Relaxed crystal structures

RbCrF4 (P4/mbm), relaxed in r2SCAN+rVV10:
{"group": "P4/mbm", "cell": {"a": 5.231, "c": 6.383}, "sites": [["Rb", "2c", 0, 0.5, 0.5], ["Cr", "2a", 0, 0, 0], ["F", "4e", 0, 0, 0.2938], ["F", "4g", 0.1822, 0.6822, 0]]}

CrSiF6 (P-1), relaxed in r2SCAN+rVV10:
{"group": "P-1", "cell": {"a": 5.303, "b": 5.354, "c": 5.103, "alpha": 55.71, "beta": 55.99, "gamma": 52.84}, "sites": [["Cr", "1a", 0, 0, 0], ["Si", "1h", 0.5, 0.5, 0.5], ["F", "2i", 0.719, 0.1489, 0.3993], ["F", "2i", 0.4084, 0.7354, 0.1344], ["F", "2i", 0.1549, 0.4412, 0.6969]]}

Cr(BF4)F (C2/c), relaxed in r2SCAN+rVV10:
{"group": "C2/c", "cell": {"a": 7.354, "b": 7.581, "c": 7.055, "beta": 115.77}, "sites": [["Cr", "4b", 0, 0.5, 0], ["B", "4e", 0, 0.1498, 0.25], ["F", "4e", 0, 0.6027, 0.25], ["F", "8f", 0.1484, 0.0496, 0.4015], ["F", "8f", 0.0908, 0.2619, 0.1528]]}

Cr(BF4)F (P2/c), relaxed in r2SCAN+rVV10:
{"group": "P2/n", "cell": {"a": 6.19, "b": 3.877, "c": 6.792, "beta": 91.62}, "sites": [["Cr", "2e", 0.25, 0.297, 0.25], ["B", "2f", 0.75, 0.5112, 0.25], ["F", "2e", 0.25, 0.7967, 0.25], ["F", "4g", 0.5787, 0.2951, 0.3119], ["F", "4g", 0.1783, 0.292, 0.5918]]}

Cr(BF4)F (C2), relaxed in r2SCAN+rVV10:
{"group": "I2", "cell": {"a": 6.15, "b": 3.878, "c": 6.738, "beta": 93.17}, "sites": [["Cr", "2a", 0, 0, 0], ["F", "2a", 0, 0.4984, 0], ["B", "2b", 0.5, 0.2223, 0], ["F", "4c", 0.3307, 0.005, 0.0651], ["F", "4c", 0.9201, 0.9184, 0.3416]]}

Cr(BF4)F (C2), relaxed in r2SCAN+rVV10:
{"group": "C2", "cell": {"a": 8.878, "b": 3.865, "c": 6.153, "beta": 130.73}, "sites": [["Cr", "2a", 0, 0, 0], ["B", "2b", 0, 0.2229, 0.5], ["F", "2a", 0, 0.4986, 0], ["F", "4c", 0.0657, 0.0053, 0.7349], ["F", "4c", 0.1582, 0.4197, 0.578]]}
